Relaxed structures: P21/c SrNb2O6(010) on I-42d CuAlSe2(110)

1 cell of SrNb2O6(010) on 2 of CuAlSe2(110), with [100] along [1-10]; the film is strained by +2.6% and +0.1% in the plane and −1.1% along its normal. The learned potential PET-MAD placed the film on the substrate, for up to three pairs of terminations. DFT then relaxed up to 6 Å on each side of the interface, with the rest of the substrate held and the rest of the film rigid, and the same atoms of each slab alone.

The strained slab of P21/c SrNb2O6(010) alone (28 Nb, 84 O and 14 Sr atoms), relaxed in r2SCAN+rVV10:
126
Lattice="4.59 6.4109 0 -8.9543 6.4109 0 0 0 32" pbc="T T F"
O -1.795 2.68 6.553
O 0.376 5.721 6.569
O -8.157 7.397 7.009
O 0.022 8.568 7.002
O -6.151 10.19 6.979
Nb -3.102 3.623 7.604
O -2.197 5.293 7.601
Nb -0.731 6.93 7.576
Nb -0.663 1.653 7.782
Nb 1.625 4.835 7.791
Sr -2.556 10.366 7.807
O 2.73 6.591 7.856
Sr -5.895 7.915 8.006
O 0.332 3.496 8.338
O -4.793 4.464 8.349
O -2.279 7.981 8.354
O -2.452 2.834 9.088
O 0.1 6.459 9.097
O -6.879 5.917 9.219
O -4.314 9.486 9.214
O 2.334 4.773 9.737
O -0.262 1.183 9.758
O -4.259 6.72 9.754
Nb -3.029 8.018 10.216
Sr -1.055 4.518 10.299
Nb -5.216 4.919 10.264
O -6.598 8.427 10.354
O -1.732 9.805 10.429
Sr 1.915 7.223 10.633
Nb -7.69 6.939 10.651
Nb -5.335 10.204 10.699
O -3.672 4.374 11.21
O -1.844 6.97 11.247
O -4.212 11.594 11.207
O -6.114 5.91 11.677
O -4.061 8.801 11.676
O -1.607 2.759 12.017
O 0.397 5.566 12.01
O 0.811 1.155 12.511
O 2.655 3.76 12.469
O 0.32 8.347 12.48
Nb -0.825 7.011 13.02
Nb -3.181 3.751 13.079
O 2.745 6.618 13.073
Sr -2.641 10.459 13.056
Nb -0.787 1.689 13.4
O -2.12 5.232 13.405
Sr -5.692 7.805 13.419
Nb 1.445 4.839 13.459
O 0.295 3.509 14.002
O -4.782 4.29 13.963
O -2.039 8.095 14.005
O -2.365 2.684 14.464
O 0.224 6.289 14.467
O -6.842 5.89 14.777
O -4.254 9.493 14.772
O 2.443 4.887 15.23
O -4.18 6.711 15.236
O -0.307 1.08 15.274
Sr -1.214 4.597 15.819
Nb -5.264 4.894 15.838
Nb -3.033 8.043 15.779
O -6.6 8.44 15.834
Nb -7.659 6.96 16.16
Sr 1.835 7.251 16.184
O -1.734 9.826 16.166
Nb -5.298 10.219 16.221
O -3.665 4.36 16.728
O -1.822 6.964 16.77
O -4.153 11.551 16.763
O -6.082 5.966 17.221
O -4.082 8.771 17.227
O -1.607 2.759 17.54
O 0.397 5.566 17.534
O 0.811 1.155 18.035
O 2.655 3.76 17.993
O 0.32 8.347 18.003
Nb -0.825 7.011 18.543
Nb -3.181 3.751 18.602
O 2.745 6.618 18.596
Sr -2.641 10.459 18.579
Nb -0.787 1.689 18.924
O -2.12 5.232 18.928
Sr -5.692 7.805 18.943
Nb 1.445 4.839 18.982
O 0.295 3.509 19.525
O -4.782 4.29 19.487
O -2.039 8.095 19.529
O -2.365 2.684 19.987
O 0.224 6.289 19.99
O -6.824 5.948 20.317
O -4.281 9.468 20.317
O -0.298 1.068 20.79
O 2.461 4.883 20.757
O -4.133 6.678 20.785
Nb -3.002 8.057 21.303
Sr -1.31 4.641 21.364
Nb -5.235 4.909 21.351
O -6.593 8.448 21.594
O -1.738 9.838 21.64
Nb -7.71 6.928 21.734
Sr 1.676 7.336 21.707
Nb -5.305 10.241 21.779
O -3.71 4.257 22.25
O -4.073 11.538 22.234
O -1.725 7.073 22.271
O -6.031 5.93 22.777
O -4.013 8.774 22.781
O -1.496 2.621 22.881
O 0.519 5.375 22.87
O -8.118 7.364 23.67
O 0.279 8.361 23.665
O -6.027 10.284 23.669
Sr -2.45 10.355 23.996
Nb -3.323 3.792 24.228
O -2.133 5.274 24.162
Nb -1.018 7.021 24.22
Sr -5.785 7.903 24.172
O 2.814 6.566 24.342
Nb -0.864 1.817 24.364
Nb 1.356 4.914 24.391
O 0.596 3.283 24.976
O -4.781 4.456 25.008
O -2.186 8.087 25.034
O -2.181 2.748 25.43
O 0.249 6.125 25.411
